Relaxed point defects in BaO (P63/mmc)

Each is one defect in a periodic cell, named by the atoms that it adds and removes. Nearby atoms may have rearranged, and its site needn't be the most stable one. Unless it was free, the lattice is the bulk crystal's, which may come from another functional.

K in place of one Ba atom (Ba23KO24, atomic moments summing to 0.3 μB), loosely relaxed in r2SCAN:
48
Lattice="9.0769 0 -5.5756 -4.5385 7.8609 -5.5756 4.5385 7.8609 5.5756" pbc="T T T"
Ba 4.579 5.204 -6.959
O 6.94 6.423 -6.954
O 2.319 6.494 -6.951
Ba 2.183 9.114 -7.033
Ba 6.745 9.07 -6.881
O 4.485 10.289 -6.86
O 6.5 1.148 -4.181
K 8.882 2.298 -4.18
Ba 4.415 2.595 -4.196
O 0.113 5.123 -4.151
O 4.561 5.253 -4.175
O 9.106 5.351 -4.178
Ba 6.825 6.479 -4.18
Ba 2.274 6.552 -4.17
O 6.723 9.054 -4.212
O 2.074 9.186 -4.176
Ba 4.434 10.365 -4.179
Ba 9.002 10.423 -4.157
Ba -0.087 10.532 -4.2
O 4.68 12.946 -4.204
O 9.191 13.02 -4.176
Ba 6.858 14.321 -4.207
Ba -2.14 6.299 -4.122
Ba 2.201 1.194 -1.495
O -0.047 2.441 -1.507
Ba 9.269 5.012 -1.506
O 4.416 2.582 -1.362
Ba 4.601 5.181 -1.415
O 6.954 6.411 -1.429
O 2.366 6.532 -1.397
O 11.464 6.506 -1.401
Ba 2.169 9.141 -1.394
Ba 6.77 9.053 -1.403
O 4.504 10.349 -1.399
O -0.124 10.439 -1.426
O 8.963 10.454 -1.395
Ba 0.105 13.046 -1.387
Ba 4.63 12.983 -1.409
Ba 0.188 5.025 -1.277
Ba 11.28 9.127 -1.336
O 2.398 14.313 -1.331
Ba 7.01 6.436 1.32
O 1.207 4.418 1.39
O 4.758 5.215 1.386
Ba 2.536 6.612 1.409
O 6.757 9.043 1.407
O 2.176 9.214 1.381
Ba 4.495 10.396 1.38

One Ba vacancy (Ba23O24, charge -2), relaxed in r2SCAN:
47
Lattice="9.0769 0 -5.5756 -4.5385 7.8609 -5.5756 4.5385 7.8609 5.5756" pbc="T T T"
Ba 2.353 9.196 -7.193
Ba 6.747 9.23 -7.19
Ba 4.523 5.232 -6.975
O 6.796 6.544 -6.97
O 2.282 6.553 -6.976
O 4.542 10.483 -6.804
O 6.42 1.086 -4.188
O 0.039 5.217 -4.22
O 4.483 5.272 -4.187
O 9.081 5.693 -4.185
Ba 2.229 6.576 -4.182
Ba 6.741 6.66 -4.232
O -1.885 8.948 -4.186
O 2.309 9.151 -4.151
O 6.805 9.214 -4.156
Ba 9.076 10.433 -4.183
Ba 0.13 10.483 -4.232
Ba 4.539 10.482 -4.209
O 9.078 13.038 -4.186
Ba 6.747 14.297 -4.233
Ba 4.407 2.622 -4.133
Ba -2.206 6.436 -4.131
O 4.502 13.078 -4.147
O 0.002 2.619 -1.563
Ba 9.06 5.16 -1.616
O 4.541 2.634 -1.396
Ba 4.539 5.259 -1.399
O 2.277 6.542 -1.389
O 6.804 6.54 -1.4
O 11.362 6.543 -1.394
Ba 2.27 9.173 -1.4
Ba 6.807 9.171 -1.4
O -0.005 10.492 -1.401
O 4.54 10.483 -1.396
O 9.083 10.492 -1.391
Ba 0.017 13.093 -1.399
Ba 4.54 13.101 -1.399
O 2.259 14.412 -1.389
Ba 2.19 1.334 -1.181
Ba 0.021 5.16 -1.182
Ba 11.407 9.228 -1.184
O 6.767 9.151 1.349
O 4.595 5.27 1.388
Ba 6.85 6.575 1.394
Ba 2.341 6.664 1.443
O 2.271 9.217 1.352
Ba 4.539 10.482 1.419

One interstitial O atom (Ba24O25, charge -2), loosely relaxed in r2SCAN:
49
Lattice="9.0769 0 -5.5756 -4.5385 7.8609 -5.5756 4.5385 7.8609 5.5756" pbc="T T T"
O 2.372 6.584 -6.991
O 6.735 6.615 -6.981
O 4.523 10.385 -6.988
Ba 4.563 5.17 -6.948
Ba 2.206 9.185 -6.942
Ba 6.857 9.221 -6.949
O -4.535 7.859 -5.577
Ba 9.056 2.408 -4.251
O 9.014 5.176 -4.269
O -0.016 5.327 -4.269
Ba -2.437 6.68 -4.251
O 4.626 13.076 -4.267
Ba 7.01 14.494 -4.251
Ba 6.785 6.512 -4.195
Ba 2.253 6.595 -4.198
Ba 4.589 10.476 -4.198
Ba 4.421 2.616 -4.13
O 4.495 5.25 -4.126
O 6.824 9.124 -4.127
O 2.305 9.206 -4.125
Ba 9.14 10.382 -4.127
Ba 0.057 10.582 -4.131
O 6.625 1.382 -4.01
O -2.112 9.297 -4.013
O 9.113 12.904 -4.01
O -0.03 2.816 -1.575
O 11.195 6.424 -1.572
O 2.458 14.339 -1.568
Ba 9.027 5.14 -1.452
Ba -0.058 5.341 -1.455
O 6.778 6.516 -1.453
O 2.261 6.597 -1.458
O 4.587 10.473 -1.46
Ba 4.661 13.107 -1.453
Ba 4.496 5.242 -1.388
Ba 6.83 9.13 -1.385
Ba 2.299 9.21 -1.385
Ba 2.073 1.225 -1.33
O 4.457 2.643 -1.317
Ba 11.522 9.039 -1.329
O 9.102 10.391 -1.314
O 0.069 10.543 -1.314
Ba 0.027 13.313 -1.334
O 4.559 5.338 1.401
Ba 2.224 6.499 1.367
Ba 6.877 6.534 1.368
O 2.346 9.104 1.401
O 6.712 9.136 1.403
Ba 4.519 10.546 1.361

One interstitial Ba atom (Ba25O24, charge +1, atomic moments summing to 0.3 μB), relaxed in r2SCAN:
49
Lattice="9.0769 0 -5.5756 -4.5385 7.8609 -5.5756 4.5385 7.8609 5.5756" pbc="T T T"
Ba 4.504 5.353 -6.997
Ba 2.388 9.146 -6.992
Ba 6.729 9.08 -6.998
O 6.915 6.446 -6.922
O 2.132 6.511 -6.928
O 4.579 10.623 -6.917
Ba -4.536 7.86 -5.576
O 6.927 1.298 -4.336
Ba 4.657 2.682 -4.272
O -2.34 9.071 -4.318
Ba -0.004 10.35 -4.272
Ba 8.969 10.548 -4.276
O 9.026 13.206 -4.332
O 4.587 5.275 -4.246
Ba 2.293 6.497 -4.174
Ba 6.844 6.595 -4.175
O 2.275 9.111 -4.244
O 6.756 9.195 -4.233
Ba 4.485 10.487 -4.175
O 0.085 5.092 -4.055
O 9.167 5.387 -4.057
O 4.371 13.102 -4.056
Ba 9.132 2.855 -4.041
Ba -2.091 6.38 -4.04
Ba 6.578 14.344 -4.04
Ba 2.509 1.377 -1.54
O 4.714 2.621 -1.527
Ba 11.173 9.344 -1.542
O -0.083 10.331 -1.526
O 8.996 10.629 -1.527
Ba -0.051 12.862 -1.54
Ba 4.601 5.234 -1.408
Ba 2.239 9.122 -1.407
Ba 6.788 9.225 -1.408
O 0.058 2.509 -1.256
Ba 0.114 5.168 -1.306
Ba 9.09 5.371 -1.31
O 2.326 6.523 -1.349
O 6.81 6.61 -1.34
O 11.427 6.654 -1.269
O 4.495 10.447 -1.337
Ba 4.424 13.041 -1.309
O 2.15 14.425 -1.251
O 4.504 5.101 1.335
O 6.948 9.208 1.347
O 2.173 9.272 1.341
Ba 2.352 6.638 1.415
Ba 6.697 6.574 1.408
Ba 4.58 10.37 1.413

Ba in place of one O atom (Ba25O23, charge -4, atomic moments summing to 0.6 μB), relaxed in r2SCAN:
48
Lattice="9.0769 0 -5.5756 -4.5385 7.8609 -5.5756 4.5385 7.8609 5.5756" pbc="T T T"
Ba 4.611 5.401 -6.987
O 2.206 6.27 -6.975
O 7.032 6.437 -7.015
Ba 1.744 8.858 -6.981
Ba 7.13 9.006 -7.002
Ba 4.399 10.387 -6.984
O 6.678 1.24 -4.391
Ba 9.058 2.611 -4.429
O 9.111 5.359 -4.372
O -2.226 9.125 -4.327
Ba 4.552 2.655 -4.156
O 0.021 5.179 -4.182
O 4.556 5.245 -4.194
Ba 2.31 6.536 -4.236
Ba -2.251 6.562 -4.222
Ba 6.835 6.552 -4.194
Ba -0.015 10.494 -4.215
Ba 9.067 10.524 -4.202
O 9.125 13.103 -4.195
Ba 6.815 14.39 -4.172
O 4.53 13.142 -4.068
O 2.141 9.084 -4.002
O 6.943 9.121 -4.024
Ba 4.529 10.448 -3.965
O 0.001 2.617 -1.481
Ba 2.226 1.194 -1.427
O 4.269 2.697 -1.409
Ba 0.155 5.213 -1.449
Ba 4.713 5.218 -1.401
Ba 9.109 5.586 -1.382
O 2.42 6.494 -1.411
O 11.379 6.748 -1.439
O 6.834 6.785 -1.37
Ba 2.341 9.084 -1.385
Ba 6.875 9.304 -1.368
Ba 11.31 9.267 -1.433
O 0.191 10.402 -1.373
O 9.11 10.638 -1.399
Ba -0.164 13.001 -1.41
Ba 4.428 13.106 -1.39
O 2.056 14.275 -1.408
O 4.548 10.465 -1.338
O 4.568 5.276 1.375
Ba 2.305 6.51 1.389
Ba 6.834 6.547 1.406
O 2.249 9.153 1.38
O 6.777 9.205 1.365
Ba 4.525 10.46 1.379

Ba in place of one O atom (Ba25O23, charge -1, atomic moments summing to 0.5 μB), loosely relaxed in r2SCAN:
48
Lattice="9.0769 0 -5.5756 -4.5385 7.8609 -5.5756 4.5385 7.8609 5.5756" pbc="T T T"
Ba 4.599 5.369 -6.979
O 6.998 6.494 -6.972
Ba 7.112 9.045 -7.004
Ba 4.282 10.484 -7.004
O 2.157 6.288 -6.918
Ba 1.671 8.78 -6.943
Ba 9.064 2.621 -4.472
O 6.693 1.293 -4.262
O 9.109 5.288 -4.251
O -2.219 9.189 -4.274
Ba 4.517 2.666 -4.2
O 0.002 5.213 -4.186
O 4.599 5.242 -4.187
Ba 2.33 6.466 -4.161
Ba -2.256 6.579 -4.188
Ba 6.827 6.564 -4.185
Ba 0.024 10.534 -4.201
Ba 9.056 10.52 -4.192
O 9.156 13.094 -4.202
Ba 6.911 14.414 -4.153
O 2.169 9.036 -4.108
O 6.831 9.178 -4.11
O 4.606 13.162 -4.126
Ba 4.497 10.464 -3.914
O -0.026 2.646 -1.456
O 4.294 2.598 -1.451
Ba 2.171 1.247 -1.45
Ba 0.119 5.246 -1.433
Ba 4.711 5.185 -1.39
Ba 9.177 5.736 -1.351
O 2.421 6.454 -1.374
O 6.84 6.755 -1.405
O 11.474 6.765 -1.38
Ba 2.302 9.047 -1.372
Ba 6.839 9.281 -1.367
Ba 11.292 9.287 -1.43
O 0.167 10.422 -1.41
O 9.069 10.614 -1.417
Ba 4.444 13.031 -1.363
Ba -0.046 13.054 -1.396
O 2.222 14.371 -1.399
O 4.505 10.435 -1.346
O 4.581 5.279 1.411
Ba 2.327 6.511 1.392
Ba 6.835 6.532 1.392
O 2.229 9.145 1.391
O 6.776 9.173 1.382
Ba 4.497 10.458 1.39

Ba in place of one O atom (Ba25O23, charge -3, atomic moments summing to 1.2 μB), loosely relaxed in r2SCAN:
48
Lattice="9.0769 0 -5.5756 -4.5385 7.8609 -5.5756 4.5385 7.8609 5.5756" pbc="T T T"
Ba 4.613 5.401 -6.98
O 2.207 6.263 -6.982
O 7.053 6.425 -6.996
Ba 1.677 8.83 -6.967
Ba 7.218 8.976 -6.987
Ba 4.408 10.35 -7.001
Ba 9.069 2.591 -4.471
O 6.703 1.267 -4.372
O 9.092 5.286 -4.316
Ba 4.535 2.653 -4.16
O 0.001 5.163 -4.166
O 4.558 5.256 -4.185
Ba 2.285 6.522 -4.238
Ba 6.824 6.538 -4.198
Ba -2.251 6.565 -4.237
O -2.241 9.156 -4.241
Ba 0.006 10.513 -4.227
Ba 9.08 10.539 -4.192
O 4.534 13.095 -4.155
O 9.116 13.11 -4.191
Ba 6.822 14.409 -4.16
O 6.907 9.134 -4.092
O 2.174 9.099 -4.025
Ba 4.536 10.456 -3.931
O -0.001 2.6 -1.472
Ba 0.171 5.195 -1.453
Ba 2.25 1.18 -1.431
O 4.27 2.726 -1.401
Ba 4.701 5.237 -1.396
Ba 9.105 5.613 -1.374
O 2.408 6.501 -1.412
O 11.365 6.742 -1.441
O 6.843 6.795 -1.391
Ba 2.344 9.086 -1.368
Ba 6.885 9.317 -1.364
Ba 11.302 9.261 -1.443
O 0.212 10.427 -1.372
O 4.553 10.464 -1.355
O 9.112 10.636 -1.408
Ba -0.15 13.024 -1.402
Ba 4.413 13.123 -1.381
O 2.049 14.282 -1.408
O 6.765 9.206 1.347
O 4.559 5.292 1.378
Ba 2.293 6.513 1.372
Ba 6.84 6.56 1.416
O 2.231 9.143 1.38
Ba 4.516 10.452 1.376

Ba in place of one O atom (Ba25O23, charge -5, atomic moments summing to 0.3 μB), relaxed in r2SCAN:
48
Lattice="9.0769 0 -5.5756 -4.5385 7.8609 -5.5756 4.5385 7.8609 5.5756" pbc="T T T"
Ba 4.565 5.443 -6.991
O 2.126 6.319 -6.97
O 6.989 6.367 -7.003
Ba 1.762 8.933 -6.987
Ba 7.269 8.975 -6.958
Ba 4.51 10.283 -6.99
O 6.634 1.21 -4.397
Ba 9.051 2.595 -4.422
O 9.112 5.326 -4.381
O -2.166 9.11 -4.373
Ba 4.56 2.676 -4.167
O 0.009 5.181 -4.197
O 4.519 5.252 -4.206
Ba 2.295 6.54 -4.227
Ba 6.827 6.507 -4.188
Ba -2.262 6.573 -4.184
Ba -0.007 10.534 -4.197
Ba 9.073 10.538 -4.206
O 9.134 13.114 -4.201
Ba 6.814 14.368 -4.193
O 2.112 9.074 -4.002
O 6.991 9.087 -4.009
Ba 4.534 10.435 -3.976
O 4.525 13.155 -4.035
O -0.033 2.634 -1.487
Ba 2.177 1.217 -1.434
O 4.23 2.658 -1.424
Ba 0.147 5.226 -1.449
Ba 4.729 5.194 -1.395
Ba 9.079 5.516 -1.387
O 2.437 6.465 -1.422
O 6.807 6.793 -1.355
O 11.355 6.766 -1.445
Ba 2.338 9.059 -1.38
Ba 6.878 9.302 -1.38
Ba 11.283 9.278 -1.436
O 0.285 10.51 -1.373
O 9.092 10.668 -1.405
Ba -0.154 13.053 -1.409
Ba 4.417 13.066 -1.383
O 2.127 14.325 -1.406
O 4.54 10.45 -1.329
O 4.556 5.32 1.376
Ba 2.277 6.509 1.401
Ba 6.833 6.54 1.378
O 2.268 9.167 1.383
O 6.792 9.201 1.373
Ba 4.528 10.458 1.378
